Relaxed surfaces of Ta2Ge (Pnma)

Miller indices refer to the conventional cell with roughly a = 6.8 Å, b = 3.5 Å, c = 8.5 Å. A slab's termination, or an adsorbate's site, needn't be the most stable one. Unless it was free, the lattice is the bulk crystal's, which may come from another functional.

A (210) slab (12 Ge and 24 Ta atoms), relaxed in RPBE:
36
Lattice="8.5417 0 0 0 9.9 0 0 0 21.0841" pbc="T T F"
Ge 0.963 0.446 7.379
Ge 3.308 5.396 7.379
Ta 2.619 2.803 7.943
Ta 1.652 7.753 7.943
Ta 3.566 0.012 8.119
Ta 0.705 4.962 8.119
Ge 5.397 1.903 8.247
Ta 8.003 2.499 8.174
Ge 7.416 6.853 8.247
Ta 4.81 7.449 8.174
Ta 5.778 4.601 8.491
Ta 7.035 9.551 8.491
Ge 1.091 3.027 10.076
Ge 3.179 7.977 10.076
Ta 1.576 0.335 10.233
Ta 2.695 5.285 10.233
Ta 3.693 2.532 10.506
Ta 0.578 7.482 10.506
Ta 4.849 0.021 10.578
Ta 7.964 4.971 10.578
Ta 6.966 2.219 10.851
Ta 5.846 7.169 10.851
Ge 5.362 4.476 11.009
Ge 7.45 9.426 11.009
Ta 1.507 2.902 12.593
Ta 2.764 7.852 12.593
Ge 3.145 0.65 12.837
Ge 1.126 5.6 12.837
Ta 0.539 0.054 12.91
Ta 3.732 5.004 12.91
Ta 4.976 2.541 12.966
Ta 7.837 7.491 12.966
Ta 6.89 4.7 13.141
Ta 5.923 9.65 13.141
Ge 7.579 2.107 13.705
Ge 5.234 7.057 13.705

A (210) slab with H added as an adsorbate (12 Ge, 1 H and 24 Ta atoms), relaxed in RPBE with the first 18 atoms held:
37
Lattice="8.5417 0 0 0 9.9 0 0 0 21.0841" pbc="T T F"
Ge 0.963 0.446 6.129
Ge 3.308 5.396 6.129
Ta 2.619 2.803 6.693
Ta 1.652 7.753 6.693
Ta 3.566 0.012 6.869
Ta 8.003 2.499 6.924
Ta 0.705 4.962 6.869
Ta 4.81 7.449 6.924
Ge 5.397 1.903 6.997
Ge 7.416 6.853 6.997
Ta 5.778 4.601 7.241
Ta 7.035 9.551 7.241
Ge 1.091 3.027 8.826
Ge 3.179 7.977 8.826
Ta 1.576 0.335 8.983
Ta 2.695 5.285 8.983
Ta 3.693 2.532 9.256
Ta 0.578 7.482 9.256
Ta 4.849 0.024 9.33
Ta 7.964 4.967 9.328
Ta 6.971 2.219 9.593
Ta 5.846 7.167 9.604
Ge 5.36 4.475 9.759
Ge 7.449 9.425 9.757
Ta 2.766 7.855 11.338
Ta 1.491 2.889 11.356
Ge 1.127 5.612 11.525
Ge 3.144 0.629 11.576
Ta 0.535 0.049 11.658
Ta 4.959 2.529 11.735
Ta 3.739 5.029 11.663
Ta 7.837 7.493 11.723
Ta 6.879 4.709 11.895
Ta 5.92 9.649 11.888
Ge 7.556 2.107 12.441
H 3.152 3.376 12.539
Ge 5.239 7.062 12.46

A (210) slab with H added as an adsorbate (12 Ge, 1 H and 24 Ta atoms), relaxed in RPBE with the first 18 atoms held:
37
Lattice="8.5417 0 0 0 9.9 0 0 0 21.0841" pbc="T T F"
Ge 0.963 0.446 6.129
Ge 3.308 5.396 6.129
Ta 2.619 2.803 6.693
Ta 1.652 7.753 6.693
Ta 3.566 0.012 6.869
Ta 8.003 2.499 6.924
Ta 0.705 4.962 6.869
Ta 4.81 7.449 6.924
Ge 5.397 1.903 6.997
Ge 7.416 6.853 6.997
Ta 5.778 4.601 7.241
Ta 7.035 9.551 7.241
Ge 1.091 3.027 8.826
Ge 3.179 7.977 8.826
Ta 1.576 0.335 8.983
Ta 2.695 5.285 8.983
Ta 3.693 2.532 9.256
Ta 0.578 7.482 9.256
Ta 4.85 0.02 9.332
Ta 7.968 4.969 9.332
Ta 6.972 2.216 9.598
Ta 5.845 7.166 9.603
Ge 5.364 4.476 9.77
Ge 7.451 9.425 9.756
Ta 1.477 2.896 11.349
Ta 2.761 7.85 11.34
Ge 3.145 0.659 11.579
Ge 1.129 5.589 11.569
Ta 0.545 0.036 11.654
Ta 4.975 2.53 11.71
Ta 3.722 5.038 11.68
Ta 7.85 7.484 11.717
Ta 6.928 4.7 11.915
Ta 5.935 9.654 11.891
Ge 7.572 2.079 12.445
Ge 5.242 7.09 12.465
H 5.161 4.16 12.804

A (210) slab with N added as an adsorbate (12 Ge, 1 N and 24 Ta atoms), relaxed in RPBE with the first 18 atoms held:
37
Lattice="8.5417 0 0 0 9.9 0 0 0 21.0841" pbc="T T F"
Ge 0.963 0.446 6.129
Ge 3.308 5.396 6.129
Ta 2.619 2.803 6.693
Ta 1.652 7.753 6.693
Ta 3.566 0.012 6.869
Ta 8.003 2.499 6.924
Ta 0.705 4.962 6.869
Ta 4.81 7.449 6.924
Ge 5.397 1.903 6.997
Ge 7.416 6.853 6.997
Ta 5.778 4.601 7.241
Ta 7.035 9.551 7.241
Ge 1.091 3.027 8.826
Ge 3.179 7.977 8.826
Ta 1.576 0.335 8.983
Ta 2.695 5.285 8.983
Ta 3.693 2.532 9.256
Ta 0.578 7.482 9.256
Ta 4.853 0.033 9.326
Ta 7.954 4.964 9.321
Ta 6.968 2.216 9.588
Ta 5.829 7.156 9.624
Ge 5.351 4.465 9.781
Ge 7.444 9.418 9.758
Ta 2.773 7.867 11.339
Ta 1.623 2.903 11.446
Ge 3.15 0.567 11.479
Ge 1.115 5.657 11.458
Ta 0.531 0.079 11.65
Ta 3.749 5.101 11.727
Ta 7.848 7.514 11.733
Ta 4.873 2.563 11.832
Ta 6.874 4.734 11.874
Ta 5.927 9.685 11.896
Ge 7.546 2.13 12.426
Ge 5.255 7.137 12.484
N 3.176 3.413 12.647

A (210) slab with N added as an adsorbate (12 Ge, 1 N and 24 Ta atoms), relaxed in RPBE with the first 18 atoms held:
37
Lattice="8.5417 0 0 0 9.9 0 0 0 21.0841" pbc="T T F"
Ge 0.963 0.446 6.129
Ge 3.308 5.396 6.129
Ta 2.619 2.803 6.693
Ta 1.652 7.753 6.693
Ta 3.566 0.012 6.869
Ta 8.003 2.499 6.924
Ta 0.705 4.962 6.869
Ta 4.81 7.449 6.924
Ge 5.397 1.903 6.997
Ge 7.416 6.853 6.997
Ta 5.778 4.601 7.241
Ta 7.035 9.551 7.241
Ge 1.091 3.027 8.826
Ge 3.179 7.977 8.826
Ta 1.576 0.335 8.983
Ta 2.695 5.285 8.983
Ta 3.693 2.532 9.256
Ta 0.578 7.482 9.256
Ta 4.845 0.029 9.336
Ta 7.963 4.975 9.323
Ta 7.01 2.208 9.592
Ta 5.825 7.148 9.621
Ge 5.366 4.458 9.778
Ge 7.442 9.411 9.756
Ta 1.518 2.889 11.326
Ta 2.732 7.871 11.345
Ge 3.121 0.645 11.568
Ge 1.132 5.594 11.589
Ta 0.547 0.014 11.652
Ta 3.763 5.019 11.737
Ta 7.811 7.458 11.719
Ta 4.954 2.486 11.766
Ta 5.961 9.698 11.901
Ta 6.874 4.664 11.963
Ge 7.631 2.051 12.402
Ge 5.195 7.228 12.442
N 5.147 4.202 12.913

A (210) slab (20 Ge and 40 Ta atoms), relaxed in r2SCAN:
60
Lattice="8.4399 0 0 0 9.7963 0 0 0 25.9044" pbc="T T F"
Ge 0.975 0.446 7.341
Ge 3.245 5.345 7.341
Ta 2.592 2.772 7.895
Ta 1.628 7.671 7.895
Ta 3.536 0.018 8.076
Ta 0.684 4.916 8.076
Ta 7.938 2.439 8.198
Ta 4.722 7.338 8.198
Ge 5.37 1.856 8.254
Ge 7.29 6.754 8.254
Ta 5.607 4.528 8.551
Ta 7.053 9.426 8.551
Ge 1.146 3.067 10.039
Ge 3.074 7.965 10.039
Ta 1.457 0.396 10.116
Ta 2.763 5.294 10.116
Ta 3.708 2.562 10.407
Ta 0.512 7.461 10.407
Ta 4.793 0.035 10.512
Ta 7.867 4.933 10.512
Ta 6.974 2.151 10.85
Ta 5.686 7.05 10.85
Ge 5.383 4.385 11.117
Ge 7.277 9.283 11.117
Ge 3.07 0.707 12.352
Ge 1.15 5.605 12.352
Ta 1.452 2.948 12.621
Ta 2.767 7.846 12.621
Ta 0.557 0.192 12.892
Ta 3.663 5.09 12.892
Ta 4.777 2.53 13.013
Ta 7.883 7.428 13.013
Ta 6.987 4.672 13.284
Ta 5.672 9.57 13.284
Ge 7.29 2.014 13.552
Ge 5.37 6.912 13.552
Ge 3.057 3.235 14.787
Ge 1.163 8.133 14.787
Ta 2.754 0.57 15.055
Ta 1.466 5.468 15.055
Ta 0.573 2.687 15.392
Ta 3.647 7.585 15.392
Ta 7.928 0.159 15.497
Ta 4.732 5.057 15.497
Ta 5.677 2.325 15.788
Ta 6.983 7.224 15.788
Ge 7.294 4.553 15.865
Ge 5.366 9.451 15.865
Ta 2.833 3.092 17.353
Ta 1.387 7.99 17.353
Ta 3.718 0.282 17.706
Ge 1.15 0.865 17.65
Ta 0.502 5.18 17.706
Ge 3.07 5.764 17.65
Ta 7.756 2.704 17.828
Ta 4.904 7.602 17.828
Ta 5.848 4.847 18.009
Ta 6.812 9.745 18.009
Ge 5.195 2.275 18.563
Ge 7.465 7.173 18.563

A (210) slab with Ge2 beyond the crystal's formula (18 Ge and 32 Ta atoms), relaxed in r2SCAN:
50
Lattice="8.4399 0 0 0 9.7963 0 0 0 25.9223" pbc="T T F"
Ge 7.167 2.187 7.698
Ge 3.229 2.826 8.604
Ge 0.977 7.727 8.563
Ta 1.652 5.161 9.129
Ta 2.604 0.238 9.17
Ta 0.729 2.42 9.303
Ta 3.532 7.28 9.319
Ta 7.946 9.745 9.34
Ta 4.716 4.828 9.407
Ge 7.297 4.243 9.516
Ge 5.386 9.093 9.569
Ta 5.532 1.996 9.753
Ta 7.069 6.896 9.788
Ge 1.114 0.51 11.289
Ge 3.087 5.411 11.295
Ta 2.761 2.746 11.39
Ta 1.45 7.643 11.352
Ta 0.511 4.902 11.636
Ta 3.704 0.021 11.651
Ta 7.852 2.392 11.769
Ta 4.8 7.277 11.753
Ta 5.719 4.503 12.022
Ta 6.936 9.417 12.015
Ge 5.378 1.841 12.375
Ge 7.292 6.745 12.362
Ge 3.062 7.956 13.547
Ge 1.148 3.052 13.561
Ta 1.504 0.38 13.907
Ta 2.721 5.293 13.9
Ta 3.64 2.519 14.169
Ta 0.588 7.404 14.153
Ta 7.929 4.894 14.286
Ta 4.736 9.775 14.272
Ta 5.679 7.05 14.532
Ta 6.99 2.153 14.57
Ge 5.353 4.386 14.628
Ge 7.326 9.286 14.633
Ta 1.371 2.901 16.134
Ta 2.908 7.8 16.169
Ge 3.054 0.703 16.353
Ge 1.143 5.553 16.407
Ta 3.724 4.968 16.515
Ta 0.494 0.052 16.582
Ta 4.907 2.516 16.603
Ta 7.71 7.376 16.619
Ta 6.788 4.635 16.793
Ta 5.836 9.559 16.753
Ge 5.211 6.97 17.319
Ge 7.463 2.069 17.359
Ge 1.273 7.609 18.224

A (210) slab with Ge6 beyond the crystal's formula (38 Ge and 64 Ta atoms), relaxed in r2SCAN:
102
Lattice="9.7963 0 0 0 16.8798 0 0 0 25.9223" pbc="T T F"
Ge 2.269 1.278 7.697
Ge 7.104 2.933 7.69
Ge 7.133 11.381 7.696
Ge 2.841 5.275 8.57
Ge 7.71 7.446 8.59
Ge 2.847 13.588 8.604
Ge 7.773 15.883 8.616
Ta 0.25 5.888 9.121
Ta 5.13 6.843 9.162
Ta 0.27 14.279 9.155
Ta 5.167 15.229 9.151
Ta 9.795 0.494 9.34
Ta 4.837 3.75 9.31
Ta 7.309 4.945 9.288
Ta 2.363 7.785 9.322
Ta 7.329 13.385 9.313
Ta 2.441 16.133 9.297
Ta 9.699 8.941 9.396
Ta 4.88 12.141 9.362
Ge 9.155 11.521 9.545
Ge 4.235 1.166 9.605
Ge 9.124 3.063 9.574
Ge 4.203 9.595 9.555
Ta 6.915 1.307 9.741
Ta 2.009 2.933 9.725
Ta 6.896 9.756 9.753
Ta 2.005 11.26 9.799
Ge 5.398 5.339 11.273
Ge 0.501 7.323 11.29
Ge 5.42 13.77 11.3
Ge 0.522 15.753 11.288
Ta 2.738 5.706 11.362
Ta 7.637 6.981 11.382
Ta 2.756 14.087 11.395
Ta 7.653 15.415 11.408
Ta 9.793 4.746 11.631
Ta 4.914 16.352 11.644
Ta 4.915 7.926 11.653
Ta 0.019 13.172 11.652
Ta 2.39 0.577 11.768
Ta 7.277 3.639 11.758
Ta 2.379 9.024 11.76
Ta 7.3 12.073 11.783
Ta 9.404 1.498 12.012
Ta 4.501 2.715 12.002
Ta 9.407 9.943 12.027
Ta 4.528 11.158 12.029
Ge 1.835 3.074 12.338
Ge 6.739 1.156 12.356
Ge 6.743 9.592 12.367
Ge 1.857 11.509 12.372
Ge 7.94 5.371 13.551
Ge 3.053 7.288 13.555
Ge 7.961 13.806 13.585
Ge 3.057 15.724 13.567
Ta 5.268 5.722 13.893
Ta 0.389 6.937 13.896
Ta 5.295 14.165 13.921
Ta 0.392 15.381 13.91
Ta 2.496 4.807 14.139
Ta 7.417 7.856 14.163
Ta 2.52 13.241 14.165
Ta 7.406 16.303 14.155
Ta 4.883 0.527 14.279
Ta 9.777 3.708 14.27
Ta 4.881 8.954 14.269
Ta 0.003 12.134 14.291
Ta 2.143 1.464 14.514
Ta 7.041 2.793 14.528
Ta 2.159 9.899 14.541
Ge 9.275 1.127 14.635
Ge 4.376 3.11 14.622
Ge 9.295 9.557 14.632
Ta 7.058 11.174 14.56
Ge 4.398 11.541 14.649
Ta 7.792 5.619 16.123
Ta 2.901 7.124 16.169
Ta 7.787 13.947 16.197
Ta 2.881 15.572 16.181
Ge 0.673 13.817 16.348
Ge 5.561 15.714 16.317
Ge 0.641 5.359 16.377
Ge 5.594 7.285 16.367
Ta 0.098 7.939 16.527
Ta 7.355 0.747 16.625
Ta 2.467 3.495 16.609
Ta 4.916 4.739 16.56
Ta 7.433 9.094 16.601
Ta 2.488 11.935 16.634
Ta 4.959 13.13 16.613
Ta 0.001 16.385 16.582
Ta 4.63 1.651 16.771
Ta 9.526 2.601 16.768
Ta 4.667 10.037 16.76
Ta 9.546 10.992 16.802
Ge 2.024 0.996 17.306
Ge 6.95 3.292 17.318
Ge 2.086 9.434 17.333
Ge 6.955 11.605 17.352
Ge 2.663 5.498 18.226
Ge 2.693 13.946 18.233
Ge 7.527 15.602 18.225

A (210) slab with Ge4 beyond the crystal's formula (20 Ge and 32 Ta atoms), relaxed in r2SCAN:
52
Lattice="8.4399 0 0 0 9.7963 0 0 0 25.9223" pbc="T T F"
Ge 7.149 2.242 7.689
Ge 5.511 7.141 7.689
Ge 3.219 2.859 8.605
Ge 1.001 7.757 8.605
Ta 2.59 0.26 9.147
Ta 1.63 5.158 9.147
Ta 0.721 2.424 9.296
Ta 4.715 4.871 9.332
Ta 3.499 7.322 9.296
Ta 7.945 9.769 9.332
Ge 7.283 4.237 9.592
Ge 5.376 9.136 9.592
Ta 5.53 2.018 9.74
Ta 7.13 6.917 9.74
Ge 1.115 0.513 11.286
Ge 3.105 5.411 11.286
Ta 2.757 2.749 11.4
Ta 1.463 7.648 11.4
Ta 3.697 0.013 11.646
Ta 0.523 4.911 11.646
Ta 7.859 2.389 11.77
Ta 4.801 7.287 11.77
Ta 5.726 4.514 12.014
Ta 6.934 9.412 12.014
Ge 5.368 1.848 12.35
Ge 7.291 6.746 12.35
Ge 1.149 3.051 13.572
Ge 3.071 7.949 13.572
Ta 1.506 0.384 13.908
Ta 2.714 5.282 13.908
Ta 3.639 2.509 14.152
Ta 0.581 7.407 14.152
Ta 7.917 4.885 14.277
Ta 4.743 9.783 14.277
Ta 6.977 2.149 14.522
Ta 5.683 7.047 14.522
Ge 5.335 4.385 14.636
Ge 7.325 9.283 14.636
Ta 1.31 2.88 16.183
Ta 2.91 7.778 16.183
Ge 3.064 0.661 16.33
Ge 1.156 5.559 16.33
Ta 0.495 0.027 16.59
Ta 4.941 2.474 16.626
Ta 3.725 4.925 16.59
Ta 7.719 7.372 16.626
Ta 6.809 4.639 16.775
Ta 5.85 9.537 16.775
Ge 7.439 2.039 17.317
Ge 5.221 6.937 17.317
Ge 2.929 2.656 18.233
Ge 1.291 7.554 18.233

A (210) slab with Ge3 beyond the crystal's formula (36 Ge and 66 Ta atoms), relaxed in r2SCAN:
102
Lattice="8.4399 0 0 0 19.5927 0 0 0 26.3509" pbc="T T F"
Ge 5.506 1.747 7.634
Ge 7.151 16.687 7.753
Ta 7.115 19.323 7.878
Ge 1.09 3.076 8.764
Ge 3.27 7.891 8.764
Ge 0.968 12.786 8.776
Ge 3.12 17.672 8.846
Ta 1.423 0.427 9.292
Ta 3.623 2.53 9.332
Ta 2.652 5.334 9.334
Ta 1.638 10.232 9.362
Ta 2.568 15.103 9.388
Ta 0.72 7.476 9.525
Ta 3.524 12.36 9.545
Ta 7.933 14.84 9.476
Ta 0.58 17.356 9.504
Ta 4.737 19.589 9.508
Ta 7.99 5.006 9.617
Ta 4.719 9.894 9.635
Ge 5.436 4.397 9.713
Ge 7.289 9.29 9.71
Ta 7.201 2.154 9.844
Ge 5.383 14.155 9.822
Ta 5.549 16.87 9.925
Ta 5.6 7.07 10.005
Ta 7.074 11.952 10.024
Ge 7.181 19.058 10.305
Ge 3.081 0.704 11.336
Ge 1.177 5.603 11.489
Ta 2.792 7.829 11.549
Ge 3.083 10.493 11.517
Ge 1.078 15.375 11.48
Ta 1.493 2.943 11.551
Ta 1.433 12.725 11.564
Ta 2.74 17.617 11.644
Ta 3.749 5.081 11.83
Ta 0.58 0.208 11.915
Ta 4.794 2.545 11.903
Ta 7.874 7.458 11.949
Ta 0.501 9.991 11.858
Ta 3.678 14.894 11.876
Ta 4.793 12.357 11.989
Ta 7.858 17.224 12.081
Ta 6.987 4.676 12.238
Ta 5.735 9.587 12.235
Ta 6.907 14.489 12.265
Ta 5.585 19.381 12.375
Ge 7.273 2.019 12.499
Ge 5.402 6.912 12.587
Ge 7.281 11.827 12.605
Ge 5.344 16.721 12.589
Ge 1.159 8.129 13.746
Ge 3.096 3.235 13.762
Ge 3.038 13.043 13.764
Ge 1.167 17.937 13.852
Ta 2.855 0.575 13.976
Ta 1.533 5.466 14.086
Ta 2.705 10.368 14.116
Ta 1.453 15.28 14.113
Ta 0.582 2.732 14.27
Ta 7.86 0.155 14.436
Ta 3.646 7.599 14.362
Ta 0.566 12.498 14.402
Ta 3.646 17.411 14.448
Ta 4.762 5.062 14.475
Ta 7.939 9.965 14.493
Ta 4.691 14.875 14.521
Ta 5.7 2.339 14.707
Ta 7.007 7.231 14.787
Ge 5.356 9.463 14.834
Ta 5.648 12.127 14.802
Ta 6.946 17.013 14.8
Ge 7.362 4.581 14.871
Ge 7.263 14.353 14.861
Ge 5.359 19.252 15.015
Ge 1.259 0.897 16.046
Ta 1.366 8.003 16.326
Ta 2.84 12.886 16.346
Ta 2.891 3.086 16.425
Ge 3.057 5.801 16.529
Ta 1.239 17.802 16.507
Ge 1.15 10.666 16.641
Ge 3.004 15.559 16.637
Ta 3.721 10.062 16.716
Ta 0.45 14.95 16.734
Ta 3.703 0.367 16.843
Ta 7.86 2.6 16.847
Ta 4.916 7.596 16.805
Ta 7.72 12.48 16.826
Ta 0.507 5.116 16.875
Ta 5.872 4.853 16.963
Ta 6.802 9.724 16.989
Ta 5.788 14.622 17.017
Ta 4.817 17.426 17.019
Ta 7.017 19.529 17.059
Ge 5.32 2.284 17.505
Ge 7.472 7.17 17.574
Ge 5.17 12.065 17.586
Ge 7.349 16.88 17.587
Ta 1.325 0.633 18.473
Ge 1.289 3.269 18.598
Ge 2.934 18.209 18.716

A (210) slab with Ge5 beyond the crystal's formula (38 Ge and 66 Ta atoms), relaxed in r2SCAN:
104
Lattice="9.7963 0 0 0 16.8798 0 0 0 26.3509" pbc="T T F"
Ge 6.974 1.254 7.742
Ge 1.772 2.985 7.667
Ta 9.62 1.312 7.884
Ge 2.454 11.338 7.875
Ge 7.859 5.297 8.79
Ge 2.987 7.37 8.808
Ge 7.976 13.642 8.83
Ge 3.128 15.867 8.769
Ta 5.396 14.256 9.347
Ta 0.479 15.415 9.303
Ta 2.519 4.832 9.409
Ta 5.293 5.851 9.361
Ta 0.393 6.853 9.373
Ta 5.12 0.507 9.464
Ta 9.792 3.721 9.544
Ta 7.43 7.793 9.547
Ta 0.185 12.123 9.533
Ta 2.638 13.374 9.451
Ta 7.611 16.241 9.476
Ta 4.96 8.917 9.605
Ge 4.462 11.516 9.734
Ge 9.289 9.589 9.759
Ta 2.133 1.256 9.858
Ta 7.058 2.883 9.902
Ge 4.348 3.006 9.861
Ta 2.191 9.723 9.944
Ta 7.109 11.28 10.005
Ge 9.249 1.257 10.296
Ge 0.733 13.792 11.379
Ge 5.606 15.76 11.445
Ge 0.674 5.346 11.466
Ge 5.576 7.314 11.513
Ta 7.804 5.689 11.604
Ta 2.916 6.965 11.592
Ta 7.845 14.104 11.612
Ta 2.959 15.407 11.585
Ta 5.114 13.179 11.84
Ta 5.059 4.735 11.863
Ta 0.194 7.916 11.868
Ta 0.213 16.303 11.913
Ta 2.532 3.651 11.964
Ta 7.459 9.021 11.983
Ta 2.59 12.083 11.963
Ta 7.426 0.558 12.055
Ta 4.692 9.943 12.23
Ta 9.623 11.177 12.234
Ta 4.675 1.482 12.278
Ta 9.57 2.837 12.365
Ge 2.024 1.168 12.513
Ge 6.9 3.072 12.56
Ge 2.026 9.597 12.566
Ge 6.948 11.513 12.577
Ge 3.211 5.367 13.774
Ge 8.134 7.283 13.785
Ge 3.259 13.808 13.791
Ge 8.136 15.712 13.838
Ta 0.59 14.043 13.986
Ta 0.537 5.703 14.117
Ta 5.468 6.937 14.121
Ta 5.484 15.398 14.073
Ta 2.734 16.322 14.296
Ta 0.15 0.577 14.438
Ta 7.57 4.797 14.388
Ta 2.7 7.859 14.368
Ta 7.628 13.229 14.387
Ta 5.046 3.7 14.511
Ta 0.17 8.964 14.483
Ta 5.1 12.145 14.488
Ta 2.315 2.775 14.739
Ta 2.355 11.191 14.747
Ta 7.2 1.473 14.766
Ge 4.583 9.566 14.838
Ta 7.243 9.914 14.759
Ge 4.553 1.12 14.906
Ge 9.486 11.534 14.885
Ge 9.426 3.088 14.972
Ge 0.911 15.623 16.055
Ta 3.05 5.6 16.345
Ta 7.969 7.156 16.407
Ta 3.101 13.997 16.449
Ge 5.811 13.874 16.489
Ta 8.026 15.624 16.493
Ge 5.697 5.363 16.617
Ge 0.871 7.291 16.592
Ta 5.2 7.963 16.746
Ta 0.178 4.756 16.818
Ta 2.73 9.086 16.804
Ta 0.368 13.158 16.807
Ta 2.548 0.639 16.875
Ta 7.521 3.506 16.9
Ta 7.64 12.048 16.942
Ta 5.039 16.373 16.887
Ta 9.681 1.465 17.047
Ta 4.764 2.624 17.004
Ta 9.766 10.027 16.978
Ta 4.866 11.029 16.99
Ge 2.183 3.238 17.521
Ge 7.173 9.51 17.543
Ge 7.031 1.013 17.582
Ge 2.301 11.583 17.561
Ge 7.705 5.542 18.476
Ta 0.539 15.568 18.467
Ge 3.185 15.626 18.609
Ge 8.388 13.895 18.683

A (210) slab with O added as an adsorbate (12 Ge, 1 O and 24 Ta atoms), relaxed in RPBE with the first 18 atoms held:
37
Lattice="8.5417 0 0 0 9.9 0 0 0 21.0841" pbc="T T F"
Ge 0.963 0.446 6.129
Ge 3.308 5.396 6.129
Ta 2.619 2.803 6.693
Ta 1.652 7.753 6.693
Ta 3.566 0.012 6.869
Ta 8.003 2.499 6.924
Ta 0.705 4.962 6.869
Ta 4.81 7.449 6.924
Ge 5.397 1.903 6.997
Ge 7.416 6.853 6.997
Ta 5.778 4.601 7.241
Ta 7.035 9.551 7.241
Ge 1.091 3.027 8.826
Ge 3.179 7.977 8.826
Ta 1.576 0.335 8.983
Ta 2.695 5.285 8.983
Ta 3.693 2.532 9.256
Ta 0.578 7.482 9.256
Ta 4.852 0.031 9.329
Ta 7.957 4.963 9.324
Ta 6.959 2.215 9.585
Ta 5.839 7.163 9.614
Ge 5.355 4.473 9.768
Ge 7.446 9.42 9.76
Ta 2.769 7.847 11.338
Ta 1.591 2.878 11.399
Ge 1.112 5.636 11.479
Ge 3.158 0.562 11.552
Ta 0.538 0.084 11.651
Ta 3.752 5.071 11.702
Ta 7.848 7.509 11.726
Ta 4.896 2.553 11.79
Ta 6.866 4.733 11.874
Ta 5.92 9.684 11.892
Ge 7.55 2.129 12.421
Ge 5.254 7.106 12.461
O 3.152 3.4 12.701

A (210) slab with O added as an adsorbate (12 Ge, 1 O and 24 Ta atoms), relaxed in RPBE with the first 18 atoms held:
37
Lattice="8.5417 0 0 0 9.9 0 0 0 21.0841" pbc="T T F"
Ge 0.963 0.446 6.129
Ge 3.308 5.396 6.129
Ta 2.619 2.803 6.693
Ta 1.652 7.753 6.693
Ta 3.566 0.012 6.869
Ta 8.003 2.499 6.924
Ta 0.705 4.962 6.869
Ta 4.81 7.449 6.924
Ge 5.397 1.903 6.997
Ge 7.416 6.853 6.997
Ta 5.778 4.601 7.241
Ta 7.035 9.551 7.241
Ge 1.091 3.027 8.826
Ge 3.179 7.977 8.826
Ta 1.576 0.335 8.983
Ta 2.695 5.285 8.983
Ta 3.693 2.532 9.256
Ta 0.578 7.482 9.256
Ta 4.849 0.028 9.331
Ta 7.956 4.972 9.326
Ta 6.984 2.216 9.588
Ta 5.836 7.161 9.606
Ge 5.356 4.471 9.782
Ge 7.448 9.421 9.756
Ta 1.512 2.9 11.328
Ta 2.723 7.855 11.342
Ge 3.124 0.65 11.535
Ge 1.131 5.594 11.577
Ta 0.541 0.024 11.658
Ta 3.742 5.026 11.729
Ta 7.829 7.463 11.719
Ta 4.952 2.509 11.751
Ta 6.898 4.692 11.941
Ta 5.955 9.698 11.896
Ge 7.625 2.073 12.415
Ge 5.201 7.204 12.437
O 5.151 4.159 12.98

A (210) slab with CO added as an adsorbate (1 C, 12 Ge, 1 O and 24 Ta atoms), relaxed in RPBE with the first 18 atoms held:
38
Lattice="8.5417 0 0 0 9.9 0 0 0 21.0841" pbc="T T F"
Ge 0.963 0.446 6.129
Ge 3.308 5.396 6.129
Ta 2.619 2.803 6.693
Ta 1.652 7.753 6.693
Ta 3.566 0.012 6.869
Ta 8.003 2.499 6.924
Ta 0.705 4.962 6.869
Ta 4.81 7.449 6.924
Ge 5.397 1.903 6.997
Ge 7.416 6.853 6.997
Ta 5.778 4.601 7.241
Ta 7.035 9.551 7.241
Ge 1.091 3.027 8.826
Ge 3.179 7.977 8.826
Ta 1.576 0.335 8.983
Ta 2.695 5.285 8.983
Ta 3.693 2.532 9.256
Ta 0.578 7.482 9.256
Ta 4.845 0.028 9.343
Ta 7.966 4.966 9.332
Ta 6.997 2.216 9.59
Ta 5.826 7.146 9.611
Ge 5.359 4.45 9.807
Ge 7.436 9.412 9.757
Ta 1.452 2.911 11.348
Ta 2.766 7.89 11.339
Ge 3.117 0.656 11.501
Ge 1.143 5.629 11.53
Ta 0.53 0.043 11.65
Ta 7.842 7.492 11.727
Ta 4.963 2.515 11.822
Ta 3.726 5.021 11.776
Ta 6.964 4.712 11.874
Ta 5.928 9.639 11.908
Ge 7.57 2.095 12.436
Ge 5.235 7.081 12.486
C 3.744 3.695 13.325
O 4.039 2.757 14.06

A (210) slab with CO added as an adsorbate (1 C, 12 Ge, 1 O and 24 Ta atoms), relaxed in RPBE with the first 18 atoms held:
38
Lattice="8.5417 0 0 0 9.9 0 0 0 21.0841" pbc="T T F"
Ge 0.963 0.446 6.129
Ge 3.308 5.396 6.129
Ta 2.619 2.803 6.693
Ta 1.652 7.753 6.693
Ta 3.566 0.012 6.869
Ta 8.003 2.499 6.924
Ta 0.705 4.962 6.869
Ta 4.81 7.449 6.924
Ge 5.397 1.903 6.997
Ge 7.416 6.853 6.997
Ta 5.778 4.601 7.241
Ta 7.035 9.551 7.241
Ge 1.091 3.027 8.826
Ge 3.179 7.977 8.826
Ta 1.576 0.335 8.983
Ta 2.695 5.285 8.983
Ta 3.693 2.532 9.256
Ta 0.578 7.482 9.256
Ta 4.842 0.017 9.331
Ta 7.972 4.984 9.33
Ta 7.004 2.188 9.624
Ta 5.813 7.156 9.585
Ge 5.384 4.456 9.759
Ge 7.448 9.396 9.78
Ta 1.48 2.897 11.346
Ta 2.779 7.86 11.447
Ge 3.142 0.704 11.469
Ge 1.131 5.552 11.521
Ta 0.505 0.111 11.721
Ta 4.969 2.556 11.738
Ta 3.756 4.99 11.658
Ta 7.906 7.507 11.816
Ta 6.917 4.736 11.887
Ta 5.892 9.688 11.871
Ge 5.284 7.061 12.418
Ge 7.547 2.152 12.5
C 1.416 8.217 12.877
O 0.392 8.527 13.607
